Relaxed structures: InGaO3

A uniaxial stress strained InGaO3 along [0001]. Positive strain is tensile. The atoms and the rest of the lattice relaxed, so that the only stress is the imposed one.

InGaO3 (P61), relaxed in HSE06 (VASP):
{"group": "P6_1", "cell": {"a": 6.039, "c": 15.21}, "sites": [["Ga", "6a", 0.0148, 0.3294, 0.6381], ["In", "6a", 0.0016, 0.6682, 0.4985], ["O", "6a", 0.0254, 0.639, 0.6404], ["O", "6a", 0.0375, 0.7309, 0.3606], ["O", "6a", 0.0639, 0.3515, 0.5146]]}

InGaO3 (P61), -1% uniaxial strain along [0001], relaxed in HSE06 (VASP):
{"group": "P6_1", "cell": {"a": 6.063, "c": 15.061}, "sites": [["Ga", "6a", 0.0149, 0.3275, 0.6383], ["In", "6a", 0.0007, 0.3346, 0.9987], ["O", "6a", 0.0274, 0.6369, 0.6416], ["O", "6a", 0.0343, 0.7309, 0.3599], ["O", "6a", 0.0626, 0.3503, 0.5138]]}

InGaO3 (P61), -1% uniaxial strain along [0001], relaxed in PBEsol (VASP):
{"group": "P6_1", "cell": {"a": 6.027, "c": 15.058}, "sites": [["Ga", "6a", 0.0135, 0.3249, 0.6389], ["In", "6a", 0.0047, 0.3377, 0.9985], ["O", "6a", 0.0168, 0.633, 0.6419], ["O", "6a", 0.0318, 0.7222, 0.359], ["O", "6a", 0.0524, 0.3405, 0.5139]]}

InGaO3 (P61), -1% uniaxial strain along [0001], relaxed in r2SCAN (VASP):
{"group": "P6_1", "cell": {"a": 6.031, "c": 15.071}, "sites": [["Ga", "6a", 0.0127, 0.3235, 0.6387], ["In", "6a", 0.0058, 0.3382, 0.9986], ["O", "6a", 0.0177, 0.632, 0.6422], ["O", "6a", 0.0314, 0.7242, 0.3591], ["O", "6a", 0.0519, 0.3407, 0.5138]]}

InGaO3 (P61), -2% uniaxial strain along [0001], relaxed in HSE06 (VASP):
{"group": "P6_1", "cell": {"a": 6.087, "c": 14.909}, "sites": [["Ga", "6a", 0.0149, 0.3259, 0.6387], ["In", "6a", 0.0028, 0.3373, 0.9988], ["O", "6a", 0.0295, 0.6352, 0.6427], ["O", "6a", 0.0312, 0.7307, 0.3591], ["O", "6a", 0.0614, 0.3492, 0.513]]}

InGaO3 (P61), -2% uniaxial strain along [0001], relaxed in PBEsol (VASP):
{"group": "P6_1", "cell": {"a": 6.051, "c": 14.906}, "sites": [["Ga", "6a", 0.0134, 0.3231, 0.6393], ["In", "6a", 0.0071, 0.3405, 0.9986], ["O", "6a", 0.0186, 0.631, 0.6431], ["O", "6a", 0.0285, 0.722, 0.3581], ["O", "6a", 0.0509, 0.3392, 0.5131]]}

InGaO3 (P61), -2% uniaxial strain along [0001], relaxed in r2SCAN (VASP):
{"group": "P6_1", "cell": {"a": 6.058, "c": 14.919}, "sites": [["Ga", "6a", 0.013, 0.3219, 0.639], ["In", "6a", 0.008, 0.3412, 0.9987], ["O", "6a", 0.0202, 0.6302, 0.6434], ["O", "6a", 0.0279, 0.7242, 0.3583], ["O", "6a", 0.051, 0.3399, 0.513]]}

InGaO3 (P61), -3% uniaxial strain along [0001], relaxed in HSE06 (VASP):
{"group": "P6_1", "cell": {"a": 6.115, "c": 14.757}, "sites": [["Ga", "6a", 0.0151, 0.3244, 0.639], ["In", "6a", 0.005, 0.3401, 0.999], ["O", "6a", 0.0279, 0.7306, 0.3583], ["O", "6a", 0.032, 0.6334, 0.6439], ["O", "6a", 0.0608, 0.3485, 0.5122]]}

InGaO3 (P61), -3% uniaxial strain along [0001], relaxed in PBEsol (VASP):
{"group": "P6_1", "cell": {"a": 6.075, "c": 14.754}, "sites": [["Ga", "6a", 0.0134, 0.3216, 0.6398], ["In", "6a", 0.0092, 0.3434, 0.9987], ["O", "6a", 0.0206, 0.6293, 0.6443], ["O", "6a", 0.0252, 0.7218, 0.3572], ["O", "6a", 0.0498, 0.3383, 0.5124]]}

InGaO3 (P61), -3% uniaxial strain along [0001], relaxed in r2SCAN (VASP):
{"group": "P6_1", "cell": {"a": 6.082, "c": 14.767}, "sites": [["Ga", "6a", 0.0131, 0.3209, 0.6396], ["In", "6a", 0.0099, 0.3439, 0.9987], ["O", "6a", 0.0222, 0.6289, 0.6445], ["O", "6a", 0.0248, 0.7235, 0.3573], ["O", "6a", 0.0504, 0.3392, 0.5123]]}

InGaO3 (P61), -3% uniaxial strain along [0001], other dimensions held, relaxed in HSE06 (VASP):
{"group": "P6_1", "cell": {"a": 6.043, "c": 14.757}, "sites": [["Ga", "6a", 0.0121, 0.3212, 0.6393], ["In", "6a", 0.0092, 0.3421, 0.9988], ["O", "6a", 0.0218, 0.6296, 0.644], ["O", "6a", 0.0268, 0.726, 0.3578], ["O", "6a", 0.0513, 0.3411, 0.5125]]}

InGaO3 (P61), -3% uniaxial strain along [0001], other dimensions held, relaxed in PBEsol (VASP):
{"group": "P6_1", "cell": {"a": 6.001, "c": 14.754}, "sites": [["Ga", "6a", 0.0105, 0.3184, 0.6402], ["In", "6a", 0.0136, 0.3456, 0.9984], ["O", "6a", 0.0102, 0.6255, 0.6444], ["O", "6a", 0.024, 0.7164, 0.3565], ["O", "6a", 0.0397, 0.33, 0.5128]]}

InGaO3 (P61), -3% uniaxial strain along [0001], other dimensions held, relaxed in r2SCAN (VASP):
{"group": "P6_1", "cell": {"a": 6.008, "c": 14.767}, "sites": [["Ga", "6a", 0.0097, 0.318, 0.6399], ["In", "6a", 0.0137, 0.3453, 0.9984], ["O", "6a", 0.0116, 0.6256, 0.6445], ["O", "6a", 0.0243, 0.719, 0.3567], ["O", "6a", 0.0406, 0.3317, 0.5127]]}
